Relaxed surfaces of Ga2Nb2Li2O9 (P-3c1)

Miller indices refer to the conventional cell with roughly a = 5.1 Å, c = 13.7 Å. A slab's termination, or an adsorbate's site, needn't be the most stable one. Unless it was free, the lattice is the bulk crystal's, which may come from another functional.

A (0001) slab (4 Ga, 4 Li, 4 Nb and 18 O atoms), relaxed in r2SCAN:
30
Lattice="5.1028 0 0 -2.5514 4.4192 0 0 0 28.0451" pbc="T T F"
O 3.372 0.097 8.207
O 0.95 1.45 8.207
Ga 0 2.946 8.195
O 3.332 2.872 8.207
Li 0 0 9.187
Nb 2.551 1.473 9.315
O -0.89 1.59 10.459
O 1.619 2.853 10.459
O -0.729 4.395 10.459
Nb 0 2.946 11.535
Li 0 0 12.396
O 0.828 1.673 12.884
O -1.516 2.865 12.884
O 0.688 4.3 12.884
Ga 2.551 1.473 13.648
Ga 0 2.946 14.397
O 1.863 0.119 15.161
O 4.068 1.554 15.161
O 1.723 2.746 15.161
Li 0 0 15.649
Nb 2.551 1.473 16.51
O 3.281 0.024 17.586
O 0.932 1.566 17.586
O 3.441 2.829 17.586
Nb 0 2.946 18.73
Li 0 0 18.858
O -0.781 1.547 19.838
Ga 2.551 1.473 19.85
O 1.602 2.969 19.838
O -0.821 4.322 19.838

A (01-13) slab (16 Ga, 16 Li, 16 Nb and 72 O atoms), relaxed in r2SCAN with the first 48 atoms held:
120
Lattice="5.1028 0 0 -2.5514 19.288 0 0 0 27.0102" pbc="T T F"
Ga 2.551 1.283 11.109
O 4.336 5.581 11.098
Ga 2.551 9.88 11.086
O -0.688 18.546 11.167
Nb 0 7.335 11.467
O 0.825 9.185 11.465
Li 2.551 18.033 11.483
O 3.59 2.797 11.596
O -1.659 15.682 11.58
O 4.064 0.24 12.205
O 1.659 6.644 12.22
Li 2.551 4.293 12.317
O -0.825 13.141 12.335
Nb 0 14.991 12.334
O 0.688 3.779 12.633
Ga 0 1.755 12.691
Ga 2.551 12.446 12.714
O 0.767 16.744 12.703
O 3.239 10.421 12.772
O 1.727 1.06 13.07
Li 0 9.908 13.088
Nb 0 18.498 13.071
O -0.892 7.557 13.185
O 1.513 13.96 13.201
O 1.038 11.403 13.81
O -1.659 17.806 13.825
O 3.376 5.015 13.94
Nb 2.551 6.866 13.939
Li 2.551 15.455 13.922
O -0.688 14.942 14.238
Ga 0 4.32 14.319
O 1.785 8.619 14.308
Ga 0 12.917 14.296
O 4.415 2.296 14.377
Li 2.551 1.783 14.693
Nb 2.551 10.372 14.676
O 3.376 12.222 14.675
O 1.038 5.835 14.805
O 0.892 18.719 14.79
O 1.513 3.278 15.414
O -0.892 9.681 15.43
Li 0 7.33 15.527
O 1.727 16.178 15.545
Nb 2.551 18.028 15.544
O 3.239 6.817 15.843
O 0.767 0.494 15.912
Ga 2.551 4.792 15.901
Ga 0 15.483 15.924
O 1.153 18.845 7.051
O 2.358 2.695 7.22
O 0.974 5.454 7.338
O 3.076 11.579 7.294
Li 3.068 9.624 7.486
Nb 2.576 0.837 7.735
O -0.417 8.647 7.79
Ga -0.042 6.861 8.043
O 1.859 15.903 7.985
Nb 2.371 4.486 8.135
Ga 2.396 17.684 8.084
O -1.563 19.227 8.067
O 3.402 6.054 8.2
Li 0.227 14.716 8.296
O 1.588 13.533 8.917
O -1.07 16.505 8.919
O 4.161 3.704 9.031
Nb 2.768 11.967 8.978
O 1.893 10.098 9.135
O 3.27 1.049 9.393
Ga 0.148 9.427 9.412
O -1.156 13.742 9.425
O 0.818 7.266 9.646
Nb 2.66 15.101 9.602
Li -0.029 0.507 9.756
O 1.662 4.414 9.847
O -0.812 10.991 9.827
O 1.762 17.888 9.82
Li 2.62 6.782 10.023
Ga 0.114 17.17 10.141
Nb -0.094 3.789 10.64
O 3.628 8.371 10.598
O 0.891 15.365 10.585
O 0.814 1.906 10.709
Li 0.13 12.335 10.734
O 1.964 11.842 11.048
O 0.587 13.521 15.962
O 4.289 4.169 16.301
Li 2.422 13.028 16.277
Nb 0.094 2.286 16.37
O 1.66 9.998 16.425
O -1.077 16.992 16.412
Ga 2.438 8.193 16.869
Li -0.069 18.581 16.987
O 3.441 1.661 17.164
O 0.789 7.475 17.19
O -1.739 14.372 17.183
Li 0.029 5.568 17.254
Nb -0.108 10.263 17.408
O 1.733 18.097 17.364
O 1.833 5.026 17.618
O -1.395 11.621 17.585
Ga 2.403 15.936 17.598
O 0.658 15.265 17.875
O 0.942 2.371 17.979
Nb -0.217 13.396 18.032
O 3.621 8.858 18.091
O 0.963 11.83 18.093
Li 2.325 10.647 18.714
O 1.701 0.021 18.81
Nb 2.732 1.589 18.875
O 4.114 6.136 18.943
Ga 0.155 7.679 18.926
O 0.693 9.46 19.025
Ga 2.594 18.502 18.967
O -2.135 16.716 19.22
Nb 2.527 5.238 19.275
Li -0.516 15.739 19.524
O 4.128 0.621 19.672
O -0.525 13.784 19.716
O 2.745 3.38 19.79
O 1.398 6.518 19.959

A (10-10) slab (12 Ga, 12 Li, 12 Nb and 54 O atoms), relaxed in r2SCAN with the first 40 atoms held:
90
Lattice="5.1028 0 0 0 14.0095 0 0 0 28.0376" pbc="T T F"
O 0.688 1.138 11.686
O 4.415 8.143 11.686
Li 2.551 1.728 11.809
O 4.336 3.502 11.809
Li 2.551 5.277 11.809
Li 2.551 8.733 11.809
O 0.767 10.507 11.809
Li 2.551 12.282 11.809
O 0.688 5.867 11.932
O 4.415 12.872 11.932
Ga 0 0.372 13.282
Nb 0 4.522 13.282
Ga 0 7.377 13.282
Nb 0 11.527 13.282
O 1.659 3.502 13.355
O 3.59 5.867 13.361
O 3.444 10.507 13.355
O 1.513 12.872 13.361
O 3.376 1.138 13.485
O 1.727 8.143 13.485
O 0.825 5.867 14.553
O 4.278 12.872 14.553
O 1.038 1.138 14.676
O 4.211 3.502 14.683
O 4.064 8.143 14.676
O 0.892 10.507 14.683
Nb 2.551 2.482 14.755
Ga 2.551 6.633 14.755
Nb 2.551 9.487 14.755
Ga 2.551 13.637 14.755
O 3.239 1.138 16.105
O 1.863 8.143 16.105
Li 0 1.728 16.228
O 1.785 3.502 16.228
Li 0 5.277 16.228
Li 0 8.733 16.228
O 3.318 10.507 16.228
Li 0 12.282 16.228
O 3.239 5.867 16.352
O 1.863 12.872 16.352
O 3.254 10.388 7.238
O 1.929 3.646 7.4
Li 4.79 9.44 7.536
Li 0.44 2.544 7.556
O 1.888 12.94 7.575
Nb 2.514 11.442 8.453
O 1.447 6.045 8.802
O 4.304 3.449 8.869
Nb 2.55 4.304 8.914
O 4.331 8.142 8.94
O 0.879 10.344 8.872
O 3.957 12.917 8.909
Ga 2.403 0.113 9.042
O 0.935 1.304 8.987
Ga 2.754 7.323 9.303
O 3.65 5.82 10.023
O 3.55 1.144 10.219
O 3.459 10.524 10.183
O 1.66 12.851 10.23
Nb 5.059 2.344 10.344
O 1.676 3.533 10.347
Ga 0.219 6.627 10.273
Ga 5.033 13.366 10.283
O 1.525 8.107 10.379
Nb 5.025 9.577 10.354
Nb 2.629 4.432 17.683
O 1.026 5.903 17.658
O 0.876 10.477 17.69
Nb 2.596 11.666 17.693
Ga 2.622 0.644 17.755
O 0.891 1.158 17.808
Ga 2.333 7.383 17.765
O 4.105 12.866 17.819
O 4.195 3.485 17.854
O 4.004 8.189 18.015
Ga 4.9 6.686 18.735
Ga 0.148 13.896 18.995
O 3.697 1.092 19.129
O 3.323 5.867 19.097
Nb 0.002 9.706 19.123
O 1.616 12.705 19.05
O 1.672 3.666 19.166
O 1.105 7.965 19.235
O 3.35 10.561 19.169
Nb 0.037 2.567 19.585
O 0.663 1.07 20.462
Li 2.864 4.57 20.502
Li 2.111 11.466 20.482
O 0.622 10.364 20.638
O 4.4 3.622 20.799

A (01-12) slab (12 Ga, 12 Li, 12 Nb and 54 O atoms), relaxed in r2SCAN with the first 36 atoms held:
90
Lattice="5.1028 0 0 0 16.5645 0 0 0 26.0946" pbc="T T F"
O 1.038 4.85 11.128
O 1.513 13.132 11.128
O 1.513 2.224 11.23
O 1.785 7.678 11.179
O 1.038 10.506 11.23
O 0.767 15.96 11.179
Nb 0 1.045 11.88
Nb 2.551 9.327 11.88
Ga 2.551 3.615 12
Ga 0 11.897 12
Li 0 6.177 12.125
Li 2.551 14.46 12.125
O 4.278 2.86 12.237
O 3.376 11.142 12.237
O 3.239 5.612 12.336
O 4.415 13.895 12.336
O 3.444 0.22 12.486
O 4.211 8.503 12.486
O 0.892 0.929 13.609
O 1.659 9.211 13.609
O 1.863 3.819 13.759
O 0.688 12.102 13.759
O 0.825 6.572 13.857
O 1.727 14.854 13.857
Li 0 3.255 13.969
Li 2.551 11.537 13.969
Ga 2.551 5.817 14.095
Ga 0 14.099 14.095
Nb 2.551 0.105 14.215
Nb 0 8.387 14.215
O 3.318 1.754 14.916
O 3.59 7.208 14.865
O 4.336 10.036 14.916
O 4.064 15.49 14.865
O 4.064 4.582 14.967
O 3.59 12.864 14.967
O 4.977 6.225 6.756
O 3.379 8.524 7.382
O 3.962 0.02 7.6
Li 0.753 4.798 7.615
Nb 4.775 7.442 8.016
Ga 4.94 1.43 8.443
Ga 2.45 9.637 8.469
O 1.592 1.022 8.589
O 0.204 3.226 8.592
O 0.762 8.928 8.587
O 2.018 11.405 8.664
O 1.525 6.176 8.8
O 1.213 14.842 8.818
Nb 2.692 16.128 8.882
Li 0.208 10.954 9.173
Li 2.407 2.451 9.575
O 4.15 6.809 9.739
O 3.974 1.132 10.002
O 3.239 4.124 10.145
O 3.417 9.646 10.094
O 4.393 12.461 10.08
O 3.489 15.003 10.149
Nb 2.468 6.032 10.339
Ga 5.007 3.64 10.41
Ga 2.647 11.808 10.353
Nb 0.158 14.284 10.391
Li 0.027 8.755 10.59
Li 5.076 0.677 15.505
Ga 0.095 5.792 15.684
Nb 4.945 11.712 15.704
Ga 2.456 14.188 15.741
Nb 2.634 3.399 15.755
O 1.613 10.993 15.946
O 1.863 5.308 15.95
O 0.71 13.535 16.014
O 1.686 16.35 16.001
O 1.129 8.3 16.093
O 0.953 2.623 16.356
Li 2.696 6.981 16.52
Li 4.895 15.042 16.922
Nb 2.411 9.868 17.213
O 3.578 3.256 17.295
O 3.89 11.154 17.277
O 3.085 14.591 17.431
O 4.341 0.504 17.508
O 4.899 6.206 17.503
O 3.511 8.41 17.506
Ga 2.653 16.359 17.626
Ga 0.163 8.002 17.652
Nb 0.328 1.99 18.079
Li 4.35 4.634 18.479
O 1.141 9.411 18.494
O 1.724 0.908 18.712
O 0.126 3.207 19.338
